Relaxed surfaces of SrIr2O6 (P-31m)

Miller indices refer to the conventional cell with roughly a = 5.3 Å, c = 5.3 Å. A slab's termination, or an adsorbate's site, needn't be the most stable one. Unless it was free, the lattice is the bulk crystal's, which may come from another functional.

A (2-1-14) slab (20 Ir, 60 O and 10 Sr atoms, net moment 4 μB), relaxed in r2SCAN:
90
Lattice="9.2259 0 0 0 11.5632 0 0 0 28.5576" pbc="T T F"
O 0.027 1.242 7.888
Sr 0.072 9.855 8.332
O 7.261 11.044 8.68
O 2.055 11.121 8.659
O 4.621 10.608 9.046
Ir 1.381 1.346 9.264
Ir 7.898 1.292 9.254
O 7.46 3.016 9.315
O 1.796 3.072 9.322
O 2.659 8.663 9.81
O 6.403 8.598 9.946
O 0.041 0.054 10.025
O 9.187 8.171 10.031
Ir 3.094 10.51 10.179
Ir 6.124 10.496 10.181
Sr 9.223 4.58 10.266
O 6.41 0.831 10.501
O 2.828 0.865 10.553
O 1.726 6.181 11.064
O 7.51 6.171 11.107
O 4.611 5.769 11.278
Ir 1.522 8.106 11.265
Ir 7.674 8.1 11.3
Sr 4.624 2.324 11.37
O 4.611 10.384 11.436
O 1.778 10.023 11.532
O 7.522 10.025 11.5
O 2.905 3.856 12.329
O 6.324 3.859 12.325
O 9.215 3.527 12.425
Ir 3.097 5.786 12.457
Ir 6.119 5.781 12.471
O 9.221 8.002 12.518
O 2.892 7.696 12.62
Sr 0.023 11.528 12.559
O 6.327 7.71 12.678
O 1.697 1.564 13.521
O 7.532 1.562 13.517
O 4.608 1.292 13.62
Ir 1.515 3.483 13.684
Ir 7.712 3.485 13.691
O 4.608 5.722 13.725
Sr 4.601 9.244 13.699
O 1.688 5.414 13.807
O 7.545 5.407 13.833
O 6.294 10.835 14.724
O 0.005 10.519 14.833
O 2.925 10.828 14.75
Ir 3.098 1.195 14.873
Ir 6.127 1.194 14.867
O 0.005 3.387 14.937
Sr 0.012 6.998 14.859
O 2.916 3.114 15.037
O 6.306 3.116 15.041
O 1.721 8.546 15.938
O 7.512 8.531 15.88
Sr 4.59 4.714 15.999
O 4.618 8.24 16.04
O 4.624 1.151 16.133
Ir 1.516 10.456 16.101
Ir 7.719 10.461 16.086
O 1.708 0.822 16.229
O 7.515 0.819 16.232
O 2.835 6.218 17.026
O 0.002 5.858 17.121
O 6.317 6.217 17.058
Sr 9.215 2.355 17.188
Ir 3.091 8.136 17.292
Ir 6.165 8.141 17.258
O 0.002 10.473 17.279
O 2.887 10.061 17.494
O 6.329 10.071 17.451
O 1.785 3.814 18.005
O 7.429 3.848 18.056
Sr 4.615 0.098 18.291
Ir 1.519 5.732 18.379
Ir 7.715 5.745 18.377
O 4.572 4.625 18.532
O 4.651 8.07 18.527
O 7.435 7.644 18.612
O 1.954 7.579 18.747
O 2.817 1.607 19.235
O 6.378 1.662 19.242
Ir 3.232 3.332 19.293
Ir 5.941 3.386 19.304
O 9.217 5.634 19.512
O 2.558 5.121 19.899
O 6.578 5.197 19.878
Sr 4.541 6.387 20.226
O 4.586 3.436 20.669

A (10-10) slab (16 Ir, 48 O and 8 Sr atoms), relaxed in r2SCAN:
72
Lattice="5.1653 0 0 -0.1108 10.6075 0 0 0 33.8518" pbc="T T F"
O 4.62 3.803 7.698
O 0.435 6.805 7.698
Sr 2.527 5.304 7.979
Ir 4.93 2.903 9.219
Ir 0.124 7.704 9.219
O 3.403 1.789 9.417
O 1.651 8.819 9.417
O 1.509 3.856 9.509
O 3.545 6.751 9.509
O 0.769 1.671 10.439
O 4.286 8.937 10.439
Ir 2.384 2.641 10.798
O 4.127 3.654 10.753
O 0.927 6.953 10.753
Ir 2.67 7.967 10.798
Sr 0 0 12.2
O 3.107 1.52 12.313
O 1.839 3.663 12.34
O 3.216 6.945 12.34
O 1.948 9.087 12.313
Sr -0.055 5.304 12.434
Ir 2.523 2.585 13.833
Ir 2.532 8.023 13.833
O 0.87 1.576 14.011
O 4.133 3.66 14.025
O 0.922 6.948 14.025
O 4.184 9.032 14.011
O 3.488 1.569 15.234
O 1.573 3.643 15.225
O 3.482 6.964 15.225
O 1.566 9.039 15.234
Ir 5.111 2.611 15.411
Ir -0.057 7.996 15.411
O 0.614 1.583 16.943
O 4.496 3.721 16.91
Sr 2.527 5.304 16.858
O 0.558 6.887 16.91
O 4.441 9.024 16.943
Sr 2.583 0 16.996
Ir -0.001 2.693 18.442
Ir 5.056 7.915 18.442
O 3.537 1.661 18.628
O 1.622 3.736 18.619
O 3.433 6.872 18.619
O 1.517 8.947 18.628
O 0.977 1.644 19.828
O 4.24 3.729 19.842
O 0.815 6.878 19.842
O 4.077 8.963 19.828
Ir 2.587 2.72 20.02
Ir 2.467 7.888 20.02
Sr 0 0 21.417
O 3.272 1.642 21.512
O 2.003 3.784 21.54
O 3.051 6.824 21.54
O 1.782 8.966 21.512
Sr -0.055 5.304 21.654
O 0.983 1.649 23.099
Ir 2.725 2.663 23.054
Ir 2.329 7.945 23.054
O 4.072 8.958 23.099
O 4.341 3.632 23.414
O 0.714 6.975 23.414
O 3.601 1.446 24.342
O 1.454 9.161 24.342
O 1.706 3.514 24.437
O 3.348 7.093 24.437
Ir 0.18 2.399 24.633
Ir 4.875 8.208 24.633
Sr 2.583 0 25.874
O 0.489 1.498 26.155
O 4.565 9.11 26.155

A (0001) slab (12 Ir, 36 O and 6 Sr atoms), relaxed in r2SCAN with the first 20 atoms held:
54
Lattice="5.1653 0 0 0 9.2259 0 0 0 31.3112" pbc="T T F"
Sr 0.055 0 13.004
Sr 2.638 4.613 13.004
O 2.018 0 14.585
O 4.287 1.696 14.62
O 1.705 2.917 14.62
O 4.601 4.613 14.585
O 1.705 6.309 14.62
O 4.287 7.53 14.62
Ir 2.666 1.513 15.656
Ir 0.083 3.1 15.656
Ir 0.083 6.125 15.656
Ir 2.666 7.713 15.656
O 3.313 0 16.726
O 1.044 1.696 16.691
O 3.627 2.917 16.691
O 0.731 4.613 16.726
O 3.627 6.309 16.691
O 1.044 7.53 16.691
Sr 0.111 0 18.307
Sr 2.693 4.613 18.307
Sr 2.536 4.613 8.193
O 4.668 4.613 9.094
O 1.618 2.801 9.225
O 1.616 6.426 9.225
O 4.227 7.535 9.349
O 1.991 0 9.371
O 4.229 1.69 9.35
Ir 0.03 3.077 10.313
Ir 0.03 6.149 10.312
Ir 2.606 1.496 10.364
Ir 2.606 7.73 10.364
O 3.534 2.99 11.307
O 0.726 4.613 11.306
O 3.533 6.235 11.307
O 0.988 1.748 11.435
O 0.987 7.478 11.434
O 3.253 0 11.481
O 4.661 4.613 19.83
O 1.76 2.865 19.876
O 1.761 6.361 19.877
O 2.023 0 20.005
O 4.381 1.623 20.004
O 4.381 7.604 20.005
Ir 0.142 3.117 20.947
Ir 0.143 6.109 20.948
Ir 2.719 1.536 20.998
Ir 2.719 7.69 20.999
O 0.758 4.613 21.94
O 3.685 2.923 21.961
O 3.687 6.304 21.962
O 1.131 1.812 22.086
O 1.132 7.413 22.087
O 3.246 0 22.217
Sr 0.213 0 23.118

A (10-11) slab (24 Ir, 72 O and 12 Sr atoms), relaxed in r2SCAN with the first 36 atoms held:
108
Lattice="7.3648 0 0 3.781 9.9475 0 0 0 34.892" pbc="T T F"
O 5.796 4.035 14.6
O 4.004 9.009 14.6
O 3.603 2.178 14.67
O 9.176 7.152 14.67
Ir 5.474 2.18 15.155
Ir 3.682 7.154 15.155
O 7.345 1.842 15.504
O 5.553 6.816 15.504
Sr 1.792 3.583 15.721
Sr 7.365 8.557 15.721
O 5.395 0.35 15.938
O 3.603 5.324 15.938
Ir 7.266 0.012 16.287
Ir 5.474 4.986 16.287
O 1.772 0.014 16.772
O 5.153 3.131 16.842
O 7.345 4.988 16.772
O 3.361 8.105 16.842
O 2.015 2.644 18.05
O 7.588 7.618 18.05
O 7.187 0.787 18.12
O 5.395 5.761 18.12
Ir 1.693 0.789 18.605
Ir 7.266 5.763 18.605
O 3.564 0.451 18.954
O 9.137 5.425 18.954
Sr 5.376 2.192 19.171
Sr 3.584 7.166 19.171
O 7.187 3.933 19.388
O 5.395 8.906 19.388
Ir 1.693 3.595 19.737
Ir 7.266 8.568 19.737
O 3.564 3.597 20.222
O 9.137 8.57 20.222
O 1.372 1.74 20.292
O 6.944 6.714 20.292
O 7.7 1.809 7.761
O 3.805 4.797 7.801
O 5.908 6.782 7.761
O 9.377 9.77 7.801
Ir 7.288 0.01 8.371
Ir 5.496 4.983 8.371
O 7.43 4.627 8.505
O 5.638 9.601 8.505
Sr 3.73 1.323 8.863
Sr 9.303 6.297 8.863
O 5.522 3.083 9.061
O 3.73 8.057 9.061
Ir 7.428 2.838 9.359
Ir 5.636 7.812 9.359
O 1.966 2.853 9.826
O 7.538 7.827 9.826
O 7.215 0.978 9.999
O 5.423 5.952 9.999
O 4.033 0.494 11.124
O 2.241 5.468 11.124
O 7.396 3.673 11.164
O 5.604 8.646 11.164
Ir 1.899 3.595 11.671
Ir 7.472 8.569 11.671
O 3.768 3.249 12.036
O 9.341 8.223 12.036
Sr 5.589 4.97 12.327
Sr 3.797 9.943 12.327
O 1.813 1.767 12.45
O 7.386 6.741 12.45
Ir 3.687 1.425 12.826
Ir 9.26 6.399 12.826
O 5.559 1.424 13.313
O 3.767 6.398 13.313
O 8.943 4.536 13.367
O 7.151 9.51 13.367
O 5.589 1.238 21.525
O 3.797 6.212 21.525
O 8.974 4.351 21.579
O 7.182 9.324 21.579
Ir 3.481 4.35 22.066
Ir 9.054 9.324 22.066
O 5.354 4.008 22.442
O 3.562 8.981 22.442
Sr 1.578 0.805 22.565
Sr 7.151 5.779 22.565
O 3.4 2.525 22.856
O 8.973 7.499 22.856
Ir 5.268 2.18 23.221
Ir 3.477 7.154 23.221
O 7.136 2.102 23.728
O 5.344 7.076 23.728
O 4.926 0.307 23.768
O 3.134 5.281 23.768
O 7.317 4.796 24.893
O 5.525 9.77 24.893
O 5.202 2.922 25.066
O 3.41 7.895 25.066
Ir 7.104 2.937 25.533
Ir 5.312 7.91 25.533
O 1.645 2.692 25.831
O 7.218 7.665 25.831
Sr 3.437 4.452 26.029
Sr 9.01 9.426 26.029
O 7.103 1.147 26.386
O 5.311 6.121 26.387
Ir 1.672 0.791 26.521
Ir 7.245 5.765 26.521
O 3.363 0.978 27.091
O 6.833 3.966 27.131
O 8.936 5.952 27.091
O 5.041 8.94 27.131
